Relaxed structures: Hf(0001) on ThO2(110) (fluorite structure)

The metal film is strained to fit the substrate, and the learned potential PET-MAD placed it. DFT then relaxed the substrate's upper half and the film's two nearest planes, with the rest of the film rigid.

The substrate's slab alone (40 O and 20 Th atoms), relaxed in r2SCAN+rVV10:
60
Lattice="0 5.5869 0 -15.8021 0 0 0 0 29.2646" pbc="T T F"
O -13.827 1.315 5.5
O -9.876 1.315 5.5
O -5.926 1.315 5.5
O -1.975 1.315 5.5
O -13.827 4.272 5.5
O -9.876 4.272 5.5
O -5.926 4.272 5.5
O -1.975 4.272 5.5
Th -11.851 0.001 5.588
Th -7.9 0.001 5.588
Th -3.95 0.001 5.588
Th 0.001 0.001 5.588
Th -13.826 2.794 7.338
Th -9.876 2.794 7.338
Th -5.925 2.794 7.338
Th -1.975 2.794 7.338
O -11.851 1.381 7.403
O -7.901 1.381 7.403
O -3.95 1.381 7.403
O 0 1.381 7.403
O -11.851 4.206 7.403
O -7.901 4.206 7.403
O -3.95 4.206 7.403
O 0 4.206 7.403
Th -11.852 0 9.384
Th -7.901 0 9.384
Th -3.951 0 9.384
Th 0 0 9.384
O -13.827 1.397 9.384
O -9.876 1.397 9.384
O -5.926 1.397 9.384
O -1.975 1.397 9.384
O -13.827 4.19 9.384
O -9.876 4.19 9.384
O -5.926 4.19 9.384
O -1.975 4.19 9.384
O -11.851 1.381 11.366
O -7.901 1.381 11.366
O -3.95 1.381 11.366
O 0 1.381 11.366
Th -13.826 2.794 11.431
Th -9.876 2.794 11.431
Th -5.925 2.794 11.431
Th -1.974 2.794 11.431
O -11.851 4.206 11.367
O -7.901 4.206 11.367
O -3.95 4.206 11.367
O 0 4.206 11.367
Th -11.851 0.001 13.182
Th -7.9 0.001 13.182
Th -3.949 0.001 13.182
Th 0.001 0.001 13.182
O -13.827 1.317 13.27
O -9.876 1.317 13.27
O -5.926 1.317 13.27
O -1.975 1.317 13.27
O -13.827 4.273 13.27
O -9.876 4.273 13.27
O -5.926 4.273 13.27
O -1.975 4.273 13.27

The strained film alone (40 Hf atoms), relaxed in r2SCAN+rVV10:
40
Lattice="0 5.5869 0 -15.8021 0 0 0 0 29.2646" pbc="T T F"
Hf -13.434 1.989 15.528
Hf -10.274 1.989 15.528
Hf -7.113 1.989 15.528
Hf -3.953 1.989 15.528
Hf -0.793 1.989 15.528
Hf -15.014 4.782 15.528
Hf -11.854 4.782 15.528
Hf -8.694 4.782 15.528
Hf -5.533 4.782 15.528
Hf -2.373 4.782 15.528
Hf -13.436 0.158 17.889
Hf -10.276 0.158 17.889
Hf -7.116 0.158 17.889
Hf -3.955 0.158 17.889
Hf -0.795 0.158 17.889
Hf -15.017 2.952 17.889
Hf -11.856 2.952 17.889
Hf -8.696 2.952 17.889
Hf -5.535 2.952 17.889
Hf -2.375 2.952 17.889
Hf -13.439 1.968 20.511
Hf -10.279 1.968 20.511
Hf -7.118 1.968 20.511
Hf -3.958 1.968 20.511
Hf -0.797 1.968 20.511
Hf -15.019 4.761 20.511
Hf -11.859 4.761 20.511
Hf -8.698 4.761 20.511
Hf -5.538 4.761 20.511
Hf -2.378 4.761 20.511
Hf -13.439 0.105 23.025
Hf -10.279 0.105 23.025
Hf -7.118 0.105 23.025
Hf -3.958 0.105 23.025
Hf -0.797 0.105 23.025
Hf -15.019 2.899 23.025
Hf -11.859 2.899 23.025
Hf -8.698 2.899 23.025
Hf -5.538 2.899 23.025
Hf -2.378 2.899 23.025
